Relaxed structures from a DFT study of HCl adsorbed on GaN(0001), with three F for every four top Ga atoms

They can include metastable forms and reference structures, such as a clean host or a free molecule. Learned potentials proposed many of the starting structures, and made any amorphous part.

A slab (ClF9Ga48H10N48), relaxed in r2SCAN+rVV10 with the first 57 atoms held:
116
Lattice="11.0056 0 0 -5.5028 9.5311 0 0 0 28" pbc="T T F"
H 1.827 0.012 5
H -0.903 1.589 5
H 1.827 3.165 5
H 7.33 3.189 5
H 4.599 4.766 5
H 7.33 6.342 5
H 1.827 6.366 5
H -0.903 7.943 5
H 1.827 9.519 5
N 7.339 0.003 6.02
N 4.586 1.589 5.953
N 10.085 1.589 6.02
N 1.836 3.18 6.02
N 7.339 3.174 6.02
N -0.917 4.766 5.953
N 4.582 4.766 6.02
N -3.667 6.357 6.02
N 1.836 6.351 6.02
N -0.921 7.943 6.02
N 4.586 7.943 5.953
N -3.667 9.528 6.02
Ga 3.708 0.068 6.603
Ga 0.917 1.589 6.64
Ga 6.341 1.589 6.603
Ga 3.708 3.109 6.603
Ga -1.795 3.245 6.603
Ga 0.839 4.766 6.603
Ga 6.42 4.766 6.64
Ga -1.795 6.286 6.603
Ga 3.708 6.422 6.603
Ga 0.917 7.943 6.64
Ga 6.341 7.943 6.603
Ga 3.708 9.463 6.603
N 3.668 0 8.559
N 9.171 0 8.559
N 0.917 1.589 8.559
N 6.42 1.589 8.559
N -1.834 3.177 8.559
N 3.668 3.177 8.559
N 0.917 4.766 8.559
N 6.42 4.766 8.559
N -1.834 6.354 8.559
N 3.668 6.354 8.559
N -4.586 7.943 8.559
N 0.917 7.943 8.559
Ga 1.834 0 9.197
Ga 7.337 0 9.197
Ga -0.917 1.589 9.197
Ga 4.586 1.589 9.197
Ga 1.834 3.177 9.197
Ga 7.337 3.177 9.197
Ga -0.917 4.766 9.197
Ga 4.586 4.766 9.197
Ga -3.668 6.354 9.197
Ga 1.834 6.354 9.197
Ga -0.917 7.943 9.197
Ga 4.586 7.943 9.197
N 1.839 -0.001 11.143
N 4.617 1.589 11.134
N 10.064 1.594 11.148
N 1.843 3.153 11.107
N 7.329 3.192 11.144
N -0.924 4.744 11.116
N 4.561 4.775 11.128
N -3.673 6.385 11.116
N -0.889 7.949 11.131
N 1.827 6.354 11.16
N 4.596 7.933 11.183
N 1.832 9.519 11.181
Ga 0.914 4.727 11.741
Ga 6.402 4.803 11.732
Ga -1.827 6.352 11.706
Ga 3.689 0.006 11.759
Ga 0.903 1.591 11.769
Ga 6.441 1.603 11.823
Ga 3.672 3.163 11.753
Ga 9.152 3.19 11.822
Ga 3.653 6.347 11.841
Ga -4.569 7.956 11.846
Ga 3.675 9.525 11.82
Ga 0.918 7.925 11.861
N 0.886 4.622 13.636
N 6.363 4.906 13.62
N -1.81 6.346 13.595
N 3.738 0.021 13.686
N 0.876 1.587 13.676
N 3.687 3.131 13.682
N 6.474 1.638 13.811
N 9.111 3.222 13.806
N 3.624 6.322 13.828
N 3.685 9.52 13.783
N 0.913 7.894 13.88
N -4.523 7.985 13.86
Ga 4.616 1.599 14.333
Ga 4.574 4.699 14.347
Ga -0.91 4.824 14.32
Ga 1.929 0.107 14.367
Ga -0.928 1.621 14.364
Ga 1.891 3.111 14.393
Ga 7.245 3.391 14.402
Ga 1.744 6.137 14.445
Ga -3.562 6.357 14.357
Ga -0.991 7.895 14.359
Ga 4.602 7.918 14.417
Ga 1.862 9.524 14.393
F 2.413 1.521 15.666
F 5.544 3.624 15.677
F 2.494 4.593 15.662
F 7.987 4.986 15.653
F -0.014 5.927 15.671
F -2.282 7.894 15.728
F -0.717 1.883 16.105
F 4.832 1.043 16.239
F 4.65 7.734 16.174
H 5.766 0.755 16.511
Cl 7.39 0.105 16.634

A slab (ClF9Ga48H10N48), relaxed in r2SCAN+rVV10 with the first 57 atoms held:
116
Lattice="11.0056 0 0 -5.5028 9.5311 0 0 0 28" pbc="T T F"
H 1.827 0.012 5
H -0.903 1.589 5
H 1.827 3.165 5
H 7.33 3.189 5
H 4.599 4.766 5
H 7.33 6.342 5
H 1.827 6.366 5
H -0.903 7.943 5
H 1.827 9.519 5
N 7.339 0.003 6.02
N 4.586 1.589 5.953
N 10.085 1.589 6.02
N 1.836 3.18 6.02
N 7.339 3.174 6.02
N -0.917 4.766 5.953
N 4.582 4.766 6.02
N -3.667 6.357 6.02
N 1.836 6.351 6.02
N -0.921 7.943 6.02
N 4.586 7.943 5.953
N -3.667 9.528 6.02
Ga 3.708 0.068 6.603
Ga 0.917 1.589 6.64
Ga 6.341 1.589 6.603
Ga 3.708 3.109 6.603
Ga -1.795 3.245 6.603
Ga 0.839 4.766 6.603
Ga 6.42 4.766 6.64
Ga -1.795 6.286 6.603
Ga 3.708 6.422 6.603
Ga 0.917 7.943 6.64
Ga 6.341 7.943 6.603
Ga 3.708 9.463 6.603
N 3.668 0 8.559
N 9.171 0 8.559
N 0.917 1.589 8.559
N 6.42 1.589 8.559
N -1.834 3.177 8.559
N 3.668 3.177 8.559
N 0.917 4.766 8.559
N 6.42 4.766 8.559
N -1.834 6.354 8.559
N 3.668 6.354 8.559
N -4.586 7.943 8.559
N 0.917 7.943 8.559
Ga 1.834 0 9.197
Ga 7.337 0 9.197
Ga -0.917 1.589 9.197
Ga 4.586 1.589 9.197
Ga 1.834 3.177 9.197
Ga 7.337 3.177 9.197
Ga -0.917 4.766 9.197
Ga 4.586 4.766 9.197
Ga -3.668 6.354 9.197
Ga 1.834 6.354 9.197
Ga -0.917 7.943 9.197
Ga 4.586 7.943 9.197
N 4.609 1.611 11.124
N 1.825 3.158 11.122
N 7.347 3.163 11.128
N -0.947 4.767 11.117
N 4.571 4.792 11.11
N 7.313 6.383 11.12
N -0.9 7.929 11.139
N 1.847 0.002 11.157
N -0.896 1.578 11.158
N 1.832 6.353 11.159
N 4.59 7.934 11.174
N 1.824 9.518 11.187
Ga 3.707 0.014 11.748
Ga 3.671 3.202 11.737
Ga 0.887 4.745 11.732
Ga 6.412 4.771 11.709
Ga 0.941 1.58 11.838
Ga 6.42 1.605 11.819
Ga -1.826 3.173 11.79
Ga 3.662 6.348 11.849
Ga -1.87 6.354 11.76
Ga 0.908 7.913 11.844
Ga 3.681 9.523 11.804
Ga -4.581 7.962 11.852
N 3.818 0.044 13.647
N 3.669 3.254 13.634
N 0.816 4.684 13.628
N 6.407 4.763 13.575
N -1.815 3.164 13.732
N -1.935 6.36 13.679
N 0.983 1.578 13.834
N 6.438 1.622 13.827
N 3.631 6.335 13.833
N -4.564 8.008 13.847
N 3.676 9.521 13.764
N 0.897 7.883 13.89
Ga 1.897 3.237 14.315
Ga 7.348 3.3 14.346
Ga 1.828 9.527 14.265
Ga 2.058 0.024 14.418
Ga -0.888 1.594 14.367
Ga 4.543 1.732 14.388
Ga -0.997 4.83 14.365
Ga 4.675 4.752 14.431
Ga 1.746 6.154 14.421
Ga 7.249 6.288 14.413
Ga -1.023 7.894 14.352
Ga 4.585 7.916 14.445
F 5.341 3.286 15.642
F 8.139 4.628 15.627
F 3.052 1.472 15.673
F 2.381 4.617 15.684
F -0.121 5.982 15.684
F 5.781 6.04 15.692
F -2.403 8.172 15.712
F -0.946 1.744 16.136
F 7.408 0.126 16.222
H 2.788 9.146 16.521
Cl 4.106 8.14 16.673

A slab (ClF9Ga48H10N48), relaxed in r2SCAN+rVV10 with the first 57 atoms held:
116
Lattice="11.0056 0 0 -5.5028 9.5311 0 0 0 28" pbc="T T F"
H 1.827 0.012 5
H -0.903 1.589 5
H 1.827 3.165 5
H 7.33 3.189 5
H 4.599 4.766 5
H 7.33 6.342 5
H 1.827 6.366 5
H -0.903 7.943 5
H 1.827 9.519 5
N 7.339 0.003 6.02
N 4.586 1.589 5.953
N 10.085 1.589 6.02
N 1.836 3.18 6.02
N 7.339 3.174 6.02
N -0.917 4.766 5.953
N 4.582 4.766 6.02
N -3.667 6.357 6.02
N 1.836 6.351 6.02
N -0.921 7.943 6.02
N 4.586 7.943 5.953
N -3.667 9.528 6.02
Ga 3.708 0.068 6.603
Ga 0.917 1.589 6.64
Ga 6.341 1.589 6.603
Ga 3.708 3.109 6.603
Ga -1.795 3.245 6.603
Ga 0.839 4.766 6.603
Ga 6.42 4.766 6.64
Ga -1.795 6.286 6.603
Ga 3.708 6.422 6.603
Ga 0.917 7.943 6.64
Ga 6.341 7.943 6.603
Ga 3.708 9.463 6.603
N 3.668 0 8.559
N 9.171 0 8.559
N 0.917 1.589 8.559
N 6.42 1.589 8.559
N -1.834 3.177 8.559
N 3.668 3.177 8.559
N 0.917 4.766 8.559
N 6.42 4.766 8.559
N -1.834 6.354 8.559
N 3.668 6.354 8.559
N -4.586 7.943 8.559
N 0.917 7.943 8.559
Ga 1.834 0 9.197
Ga 7.337 0 9.197
Ga -0.917 1.589 9.197
Ga 4.586 1.589 9.197
Ga 1.834 3.177 9.197
Ga 7.337 3.177 9.197
Ga -0.917 4.766 9.197
Ga 4.586 4.766 9.197
Ga -3.668 6.354 9.197
Ga 1.834 6.354 9.197
Ga -0.917 7.943 9.197
Ga 4.586 7.943 9.197
N 4.611 1.577 11.108
N 1.815 3.176 11.118
N 7.328 3.186 11.145
N -0.928 4.739 11.146
N 4.566 4.777 11.1
N -3.664 6.374 11.141
N 1.837 6.358 11.15
N -0.902 7.921 11.125
N 1.829 0.015 11.154
N 7.345 0.003 11.158
N 10.076 1.591 11.17
N 4.611 7.937 11.177
Ga 3.669 3.165 11.688
Ga 6.389 4.785 11.736
Ga -1.812 9.524 11.727
Ga 0.907 1.609 11.809
Ga 6.424 1.598 11.816
Ga 9.142 3.173 11.848
Ga 0.906 4.763 11.78
Ga -1.824 6.335 11.78
Ga 3.676 6.347 11.81
Ga 0.921 7.948 11.802
Ga -4.558 7.955 11.848
Ga 3.676 9.517 11.831
N 3.666 3.13 13.562
N 6.301 4.852 13.623
N -1.758 9.51 13.633
N 0.893 4.757 13.723
N -1.811 6.316 13.715
N 0.915 1.645 13.775
N 6.412 1.618 13.781
N 9.082 3.171 13.841
N 3.674 6.328 13.776
N 0.923 7.937 13.755
N 3.686 9.494 13.788
N -4.483 7.99 13.881
Ga 1.97 0.128 14.325
Ga 4.538 1.616 14.315
Ga 1.923 3.223 14.347
Ga 1.839 6.332 14.299
Ga 7.372 6.279 14.342
Ga -0.923 7.924 14.332
Ga 7.336 0.015 14.398
Ga 10.066 1.58 14.421
Ga 7.176 3.33 14.418
Ga -0.939 4.739 14.424
Ga 4.501 4.652 14.38
Ga 4.628 7.918 14.439
F 2.948 1.385 15.614
F 5.465 3.353 15.614
F 2.836 4.311 15.667
F 7.713 4.997 15.721
F -1.429 7.969 16.033
F 7.168 0.104 16.146
F 4.793 7.459 16.137
F -0.727 1.449 16.163
F 1.519 6.566 16.214
H 0.829 5.874 16.516
Cl -0.431 4.656 16.605

A slab (ClF9Ga48H10N48), relaxed in r2SCAN+rVV10 with the first 57 atoms held:
116
Lattice="11.0056 0 0 -5.5028 9.5311 0 0 0 28" pbc="T T F"
H 1.827 0.012 5
H -0.903 1.589 5
H 1.827 3.165 5
H 7.33 3.189 5
H 4.599 4.766 5
H 7.33 6.342 5
H 1.827 6.366 5
H -0.903 7.943 5
H 1.827 9.519 5
N 7.339 0.003 6.02
N 4.586 1.589 5.953
N 10.085 1.589 6.02
N 1.836 3.18 6.02
N 7.339 3.174 6.02
N -0.917 4.766 5.953
N 4.582 4.766 6.02
N -3.667 6.357 6.02
N 1.836 6.351 6.02
N -0.921 7.943 6.02
N 4.586 7.943 5.953
N -3.667 9.528 6.02
Ga 3.708 0.068 6.603
Ga 0.917 1.589 6.64
Ga 6.341 1.589 6.603
Ga 3.708 3.109 6.603
Ga -1.795 3.245 6.603
Ga 0.839 4.766 6.603
Ga 6.42 4.766 6.64
Ga -1.795 6.286 6.603
Ga 3.708 6.422 6.603
Ga 0.917 7.943 6.64
Ga 6.341 7.943 6.603
Ga 3.708 9.463 6.603
N 3.668 0 8.559
N 9.171 0 8.559
N 0.917 1.589 8.559
N 6.42 1.589 8.559
N -1.834 3.177 8.559
N 3.668 3.177 8.559
N 0.917 4.766 8.559
N 6.42 4.766 8.559
N -1.834 6.354 8.559
N 3.668 6.354 8.559
N -4.586 7.943 8.559
N 0.917 7.943 8.559
Ga 1.834 0 9.197
Ga 7.337 0 9.197
Ga -0.917 1.589 9.197
Ga 4.586 1.589 9.197
Ga 1.834 3.177 9.197
Ga 7.337 3.177 9.197
Ga -0.917 4.766 9.197
Ga 4.586 4.766 9.197
Ga -3.668 6.354 9.197
Ga 1.834 6.354 9.197
Ga -0.917 7.943 9.197
Ga 4.586 7.943 9.197
N 4.604 1.573 11.129
N 1.829 3.143 11.103
N -0.938 4.76 11.136
N 4.573 4.792 11.103
N 1.832 6.343 11.145
N -3.653 6.37 11.121
N -0.886 7.956 11.137
N 1.825 0 11.15
N -0.916 1.613 11.174
N 7.33 3.163 11.151
N 4.582 7.942 11.174
N 1.833 9.53 11.173
Ga 3.674 3.175 11.686
Ga 0.912 4.724 11.733
Ga 6.41 4.779 11.701
Ga 9.174 0.021 11.809
Ga 0.923 1.587 11.838
Ga 6.412 1.585 11.848
Ga 9.15 3.196 11.848
Ga 3.651 6.347 11.816
Ga -1.81 6.378 11.761
Ga -4.574 7.939 11.801
Ga 0.938 7.925 11.843
Ga -1.835 9.529 11.789
N 3.7 3.192 13.559
N 0.89 4.621 13.621
N 6.366 4.837 13.583
N -1.797 6.414 13.693
N -1.834 9.526 13.717
N 9.195 0.029 13.767
N 0.94 1.588 13.806
N 3.639 6.335 13.825
N -4.563 7.915 13.783
N 0.979 7.875 13.805
N 6.393 1.599 13.855
N 9.097 3.239 13.858
Ga 4.577 4.691 14.305
Ga -3.61 6.286 14.271
Ga 4.575 7.941 14.267
Ga 1.872 0.005 14.44
Ga -0.918 1.639 14.423
Ga 4.494 1.629 14.353
Ga 1.968 3.163 14.373
Ga 7.196 3.32 14.412
Ga -0.893 4.842 14.35
Ga 1.738 6.147 14.429
Ga -0.868 7.963 14.411
Ga 1.844 9.511 14.437
F 5.519 3.58 15.649
F 2.576 4.646 15.622
F 3.122 1.903 15.677
F 7.853 5.145 15.713
F 0.063 5.816 15.705
F -0.894 8.455 16.105
F -0.769 1.841 16.17
F 4.72 7.875 16.199
F 2.044 9.514 16.182
H 5.632 8.367 16.489
Cl -3.887 9.057 16.641

A slab (ClF9Ga48H10N48), relaxed in r2SCAN+rVV10 with the first 57 atoms held:
116
Lattice="11.0056 0 0 -5.5028 9.5311 0 0 0 28" pbc="T T F"
H 1.827 0.012 5
H -0.903 1.589 5
H 1.827 3.165 5
H 7.33 3.189 5
H 4.599 4.766 5
H 7.33 6.342 5
H 1.827 6.366 5
H -0.903 7.943 5
H 1.827 9.519 5
N 7.339 0.003 6.02
N 4.586 1.589 5.953
N 10.085 1.589 6.02
N 1.836 3.18 6.02
N 7.339 3.174 6.02
N -0.917 4.766 5.953
N 4.582 4.766 6.02
N -3.667 6.357 6.02
N 1.836 6.351 6.02
N -0.921 7.943 6.02
N 4.586 7.943 5.953
N -3.667 9.528 6.02
Ga 3.708 0.068 6.603
Ga 0.917 1.589 6.64
Ga 6.341 1.589 6.603
Ga 3.708 3.109 6.603
Ga -1.795 3.245 6.603
Ga 0.839 4.766 6.603
Ga 6.42 4.766 6.64
Ga -1.795 6.286 6.603
Ga 3.708 6.422 6.603
Ga 0.917 7.943 6.64
Ga 6.341 7.943 6.603
Ga 3.708 9.463 6.603
N 3.668 0 8.559
N 9.171 0 8.559
N 0.917 1.589 8.559
N 6.42 1.589 8.559
N -1.834 3.177 8.559
N 3.668 3.177 8.559
N 0.917 4.766 8.559
N 6.42 4.766 8.559
N -1.834 6.354 8.559
N 3.668 6.354 8.559
N -4.586 7.943 8.559
N 0.917 7.943 8.559
Ga 1.834 0 9.197
Ga 7.337 0 9.197
Ga -0.917 1.589 9.197
Ga 4.586 1.589 9.197
Ga 1.834 3.177 9.197
Ga 7.337 3.177 9.197
Ga -0.917 4.766 9.197
Ga 4.586 4.766 9.197
Ga -3.668 6.354 9.197
Ga 1.834 6.354 9.197
Ga -0.917 7.943 9.197
Ga 4.586 7.943 9.197
N 4.6 1.602 11.14
N 1.81 3.144 11.119
N -0.935 4.739 11.111
N 4.558 4.764 11.115
N -3.678 6.369 11.122
N 1.844 6.372 11.128
N -0.891 7.921 11.123
N 1.847 0.002 11.156
N 7.326 0.01 11.187
N -0.91 1.598 11.171
N 7.335 3.183 11.159
N 4.605 7.953 11.16
Ga 0.909 4.761 11.703
Ga 6.39 4.787 11.738
Ga -1.832 6.329 11.737
Ga -1.795 9.517 11.747
Ga 9.184 0.008 11.803
Ga 6.41 1.618 11.838
Ga 3.632 3.177 11.759
Ga 9.165 3.184 11.848
Ga 3.677 6.359 11.789
Ga 0.917 7.927 11.824
Ga -4.562 7.95 11.831
Ga 0.922 1.569 11.856
N 0.905 4.769 13.571
N 6.317 4.848 13.632
N -1.834 6.278 13.633
N -1.684 9.486 13.647
N 3.567 3.172 13.678
N 3.688 6.367 13.73
N 9.179 0.012 13.763
N 0.939 1.524 13.849
N 9.134 3.196 13.833
N 0.935 7.911 13.831
N -4.52 7.954 13.828
N 6.4 1.65 13.886
Ga 7.331 0.006 14.264
Ga 1.846 6.231 14.343
Ga -3.606 6.296 14.315
Ga -0.917 1.615 14.445
Ga 4.48 1.638 14.35
Ga 1.746 3.244 14.41
Ga 7.249 3.377 14.42
Ga 4.504 4.701 14.366
Ga -0.828 4.78 14.428
Ga -0.961 7.798 14.389
Ga 4.616 7.937 14.363
Ga -3.445 9.505 14.416
F 2.637 4.904 15.626
F -0.166 6.245 15.642
F 3.105 1.358 15.711
F 0.278 3.495 15.69
F 5.381 3.546 15.684
F 7.887 4.913 15.682
F -2.457 8.058 15.672
F 4.561 7.784 16.132
F 1.91 9.417 16.221
H 8.301 0.389 16.518
Cl 9.623 1.386 16.673

A slab (ClF9Ga48H10N48), relaxed in r2SCAN+rVV10 with the first 57 atoms held:
116
Lattice="11.0056 0 0 -5.5028 9.5311 0 0 0 28" pbc="T T F"
H 1.827 0.012 5
H -0.903 1.589 5
H 1.827 3.165 5
H 7.33 3.189 5
H 4.599 4.766 5
H 7.33 6.342 5
H 1.827 6.366 5
H -0.903 7.943 5
H 1.827 9.519 5
N 7.339 0.003 6.02
N 4.586 1.589 5.953
N 10.085 1.589 6.02
N 1.836 3.18 6.02
N 7.339 3.174 6.02
N -0.917 4.766 5.953
N 4.582 4.766 6.02
N -3.667 6.357 6.02
N 1.836 6.351 6.02
N -0.921 7.943 6.02
N 4.586 7.943 5.953
N -3.667 9.528 6.02
Ga 3.708 0.068 6.603
Ga 0.917 1.589 6.64
Ga 6.341 1.589 6.603
Ga 3.708 3.109 6.603
Ga -1.795 3.245 6.603
Ga 0.839 4.766 6.603
Ga 6.42 4.766 6.64
Ga -1.795 6.286 6.603
Ga 3.708 6.422 6.603
Ga 0.917 7.943 6.64
Ga 6.341 7.943 6.603
Ga 3.708 9.463 6.603
N 3.668 0 8.559
N 9.171 0 8.559
N 0.917 1.589 8.559
N 6.42 1.589 8.559
N -1.834 3.177 8.559
N 3.668 3.177 8.559
N 0.917 4.766 8.559
N 6.42 4.766 8.559
N -1.834 6.354 8.559
N 3.668 6.354 8.559
N -4.586 7.943 8.559
N 0.917 7.943 8.559
Ga 1.834 0 9.197
Ga 7.337 0 9.197
Ga -0.917 1.589 9.197
Ga 4.586 1.589 9.197
Ga 1.834 3.177 9.197
Ga 7.337 3.177 9.197
Ga -0.917 4.766 9.197
Ga 4.586 4.766 9.197
Ga -3.668 6.354 9.197
Ga 1.834 6.354 9.197
Ga -0.917 7.943 9.197
Ga 4.586 7.943 9.197
N 4.615 1.597 11.117
N 1.825 3.145 11.115
N -0.939 4.744 11.117
N 4.566 4.787 11.117
N -3.677 6.382 11.117
N -0.885 7.934 11.115
N 1.835 0.001 11.151
N -0.913 1.592 11.182
N 7.335 3.181 11.15
N 1.833 6.354 11.151
N 4.587 7.941 11.187
N 1.83 9.53 11.182
Ga 3.7 0 11.718
Ga 3.668 3.177 11.711
Ga 0.902 4.739 11.718
Ga 6.405 4.792 11.724
Ga -1.833 6.354 11.711
Ga 9.17 0.002 11.843
Ga 0.928 1.577 11.845
Ga 6.424 1.603 11.841
Ga 9.157 3.181 11.841
Ga 3.654 6.351 11.842
Ga 0.922 7.928 11.845
Ga -4.576 7.954 11.842
N 3.668 3.177 13.61
N 0.857 4.658 13.609
N 6.359 4.872 13.613
N -1.833 6.355 13.61
N -1.711 9.53 13.609
N 9.169 0.005 13.808
N 0.969 1.56 13.834
N 6.419 1.646 13.836
N 9.122 3.207 13.836
N 3.622 6.327 13.842
N 0.917 7.884 13.835
N -4.538 7.97 13.843
Ga 4.534 1.632 14.325
Ga 1.898 3.198 14.328
Ga 4.573 4.696 14.326
Ga -0.929 4.832 14.325
Ga -3.601 6.331 14.326
Ga -0.967 7.898 14.328
Ga 2.047 0.002 14.418
Ga 7.32 0 14.43
Ga -0.908 1.603 14.429
Ga 7.232 3.359 14.417
Ga 1.727 6.171 14.418
Ga 4.589 7.937 14.415
F 3.11 1.432 15.652
F 5.455 3.568 15.656
F 2.438 4.533 15.654
F 7.94 5.003 15.656
F -0.043 5.966 15.652
F -2.393 8.098 15.654
F -0.762 1.811 16.173
F 4.677 7.783 16.183
F 1.569 9.508 16.174
H 4.147 8.748 17.786
Cl 3.889 9.245 18.944

A slab (ClF9Ga48H10N48), relaxed in r2SCAN+rVV10 with the first 57 atoms held:
116
Lattice="11.0056 0 0 -5.5028 9.5311 0 0 0 28" pbc="T T F"
H 1.827 0.012 5
H -0.903 1.589 5
H 1.827 3.165 5
H 7.33 3.189 5
H 4.599 4.766 5
H 7.33 6.342 5
H 1.827 6.366 5
H -0.903 7.943 5
H 1.827 9.519 5
N 7.339 0.003 6.02
N 4.586 1.589 5.953
N 10.085 1.589 6.02
N 1.836 3.18 6.02
N 7.339 3.174 6.02
N -0.917 4.766 5.953
N 4.582 4.766 6.02
N -3.667 6.357 6.02
N 1.836 6.351 6.02
N -0.921 7.943 6.02
N 4.586 7.943 5.953
N -3.667 9.528 6.02
Ga 3.708 0.068 6.603
Ga 0.917 1.589 6.64
Ga 6.341 1.589 6.603
Ga 3.708 3.109 6.603
Ga -1.795 3.245 6.603
Ga 0.839 4.766 6.603
Ga 6.42 4.766 6.64
Ga -1.795 6.286 6.603
Ga 3.708 6.422 6.603
Ga 0.917 7.943 6.64
Ga 6.341 7.943 6.603
Ga 3.708 9.463 6.603
N 3.668 0 8.559
N 9.171 0 8.559
N 0.917 1.589 8.559
N 6.42 1.589 8.559
N -1.834 3.177 8.559
N 3.668 3.177 8.559
N 0.917 4.766 8.559
N 6.42 4.766 8.559
N -1.834 6.354 8.559
N 3.668 6.354 8.559
N -4.586 7.943 8.559
N 0.917 7.943 8.559
Ga 1.834 0 9.197
Ga 7.337 0 9.197
Ga -0.917 1.589 9.197
Ga 4.586 1.589 9.197
Ga 1.834 3.177 9.197
Ga 7.337 3.177 9.197
Ga -0.917 4.766 9.197
Ga 4.586 4.766 9.197
Ga -3.668 6.354 9.197
Ga 1.834 6.354 9.197
Ga -0.917 7.943 9.197
Ga 4.586 7.943 9.197
N 1.842 0.024 11.118
N 4.589 1.589 11.144
N 10.09 1.568 11.14
N 1.818 3.192 11.125
N 7.314 3.158 11.118
N -0.926 4.751 11.149
N 4.566 4.786 11.116
N -3.644 6.356 11.107
N 7.345 0.009 11.182
N 1.838 6.36 11.178
N -0.911 7.927 11.151
N 4.597 7.939 11.162
Ga 3.657 3.189 11.742
Ga 6.414 4.775 11.692
Ga 0.921 1.603 11.777
Ga 6.404 1.595 11.845
Ga 9.143 3.149 11.753
Ga 0.9 4.764 11.807
Ga -1.834 6.336 11.815
Ga 3.685 6.364 11.838
Ga -4.545 7.949 11.754
Ga 0.915 7.956 11.819
Ga -1.835 9.526 11.78
Ga 3.689 9.519 11.845
N 6.389 4.795 13.562
N -4.429 7.953 13.65
N 0.93 1.644 13.71
N 9.08 3.092 13.669
N 3.631 3.229 13.651
N -1.823 9.515 13.705
N 0.869 4.769 13.784
N -1.834 6.295 13.792
N 0.913 7.966 13.788
N 3.73 9.498 13.837
N 6.37 1.613 13.851
N 3.701 6.374 13.853
Ga 4.651 4.726 14.338
Ga 1.825 6.377 14.306
Ga 7.358 0.023 14.423
Ga 1.841 0.075 14.393
Ga -0.878 1.603 14.377
Ga 4.462 1.643 14.367
Ga 1.861 3.192 14.383
Ga 7.245 3.29 14.367
Ga -1.013 4.635 14.363
Ga 7.292 6.276 14.361
Ga -0.948 7.93 14.37
Ga 4.829 7.944 14.445
F 2.955 1.47 15.647
F 7.98 4.627 15.626
F 5.36 3.528 15.663
F 5.763 6.529 15.655
F -5.158 9.343 15.687
F 2.41 3.994 16.113
F -1.23 7.934 16.117
F 7.489 0.115 16.182
Cl -0.492 2.996 16.244
F 1.766 6.171 16.181
H 2.072 5.022 16.284

A slab (ClF9Ga48H10N48), relaxed in r2SCAN+rVV10 with the first 57 atoms held:
116
Lattice="11.0056 0 0 -5.5028 9.5311 0 0 0 28" pbc="T T F"
H 1.827 0.012 5
H -0.903 1.589 5
H 1.827 3.165 5
H 7.33 3.189 5
H 4.599 4.766 5
H 7.33 6.342 5
H 1.827 6.366 5
H -0.903 7.943 5
H 1.827 9.519 5
N 7.339 0.003 6.02
N 4.586 1.589 5.953
N 10.085 1.589 6.02
N 1.836 3.18 6.02
N 7.339 3.174 6.02
N -0.917 4.766 5.953
N 4.582 4.766 6.02
N -3.667 6.357 6.02
N 1.836 6.351 6.02
N -0.921 7.943 6.02
N 4.586 7.943 5.953
N -3.667 9.528 6.02
Ga 3.708 0.068 6.603
Ga 0.917 1.589 6.64
Ga 6.341 1.589 6.603
Ga 3.708 3.109 6.603
Ga -1.795 3.245 6.603
Ga 0.839 4.766 6.603
Ga 6.42 4.766 6.64
Ga -1.795 6.286 6.603
Ga 3.708 6.422 6.603
Ga 0.917 7.943 6.64
Ga 6.341 7.943 6.603
Ga 3.708 9.463 6.603
N 3.668 0 8.559
N 9.171 0 8.559
N 0.917 1.589 8.559
N 6.42 1.589 8.559
N -1.834 3.177 8.559
N 3.668 3.177 8.559
N 0.917 4.766 8.559
N 6.42 4.766 8.559
N -1.834 6.354 8.559
N 3.668 6.354 8.559
N -4.586 7.943 8.559
N 0.917 7.943 8.559
Ga 1.834 0 9.197
Ga 7.337 0 9.197
Ga -0.917 1.589 9.197
Ga 4.586 1.589 9.197
Ga 1.834 3.177 9.197
Ga 7.337 3.177 9.197
Ga -0.917 4.766 9.197
Ga 4.586 4.766 9.197
Ga -3.668 6.354 9.197
Ga 1.834 6.354 9.197
Ga -0.917 7.943 9.197
Ga 4.586 7.943 9.197
N 4.6 1.608 11.111
N 1.835 3.151 11.13
N -0.942 4.75 11.115
N 4.583 4.8 11.136
N 1.824 6.345 11.143
N 7.322 6.361 11.131
N -0.891 7.936 11.104
N -3.679 9.526 11.145
N -0.899 1.597 11.184
N 7.335 3.18 11.155
N 4.583 7.947 11.18
N 1.842 9.523 11.16
Ga 3.689 0 11.688
Ga 3.678 3.198 11.738
Ga 0.89 4.738 11.737
Ga -1.835 6.357 11.72
Ga 9.178 0.011 11.841
Ga 6.418 1.582 11.793
Ga -1.839 3.184 11.832
Ga 6.413 4.777 11.789
Ga 3.64 6.367 11.832
Ga -4.582 7.94 11.834
Ga 0.92 7.93 11.818
Ga 0.942 1.578 11.856
N 3.763 0.004 13.568
N 0.826 4.654 13.629
N -1.841 6.376 13.616
N 6.397 1.584 13.748
N 3.707 3.224 13.656
N 6.39 4.795 13.731
N 9.18 0.031 13.812
N 9.143 3.204 13.818
N 3.583 6.375 13.82
N -4.552 7.94 13.817
N 0.91 7.901 13.777
N 1.007 1.553 13.864
Ga 4.53 1.601 14.271
Ga 4.542 4.804 14.338
Ga -0.961 7.926 14.305
Ga -0.877 1.616 14.44
Ga 1.912 3.215 14.366
Ga 7.288 3.191 14.356
Ga -0.953 4.858 14.385
Ga 1.687 6.193 14.422
Ga -3.608 6.334 14.386
Ga 4.583 7.955 14.426
Ga -3.468 9.483 14.392
Ga 1.814 9.511 14.395
F 0.091 6.142 15.638
F 3.324 1.54 15.707
F 2.328 4.526 15.692
F -2.409 8.287 15.653
F 6.515 2.968 16.099
F 1.525 9.469 16.134
F -0.723 1.969 16.164
F 4.957 4.615 16.183
F 4.733 7.811 16.174
H 5.752 3.822 16.28
Cl -2.759 5.329 16.264
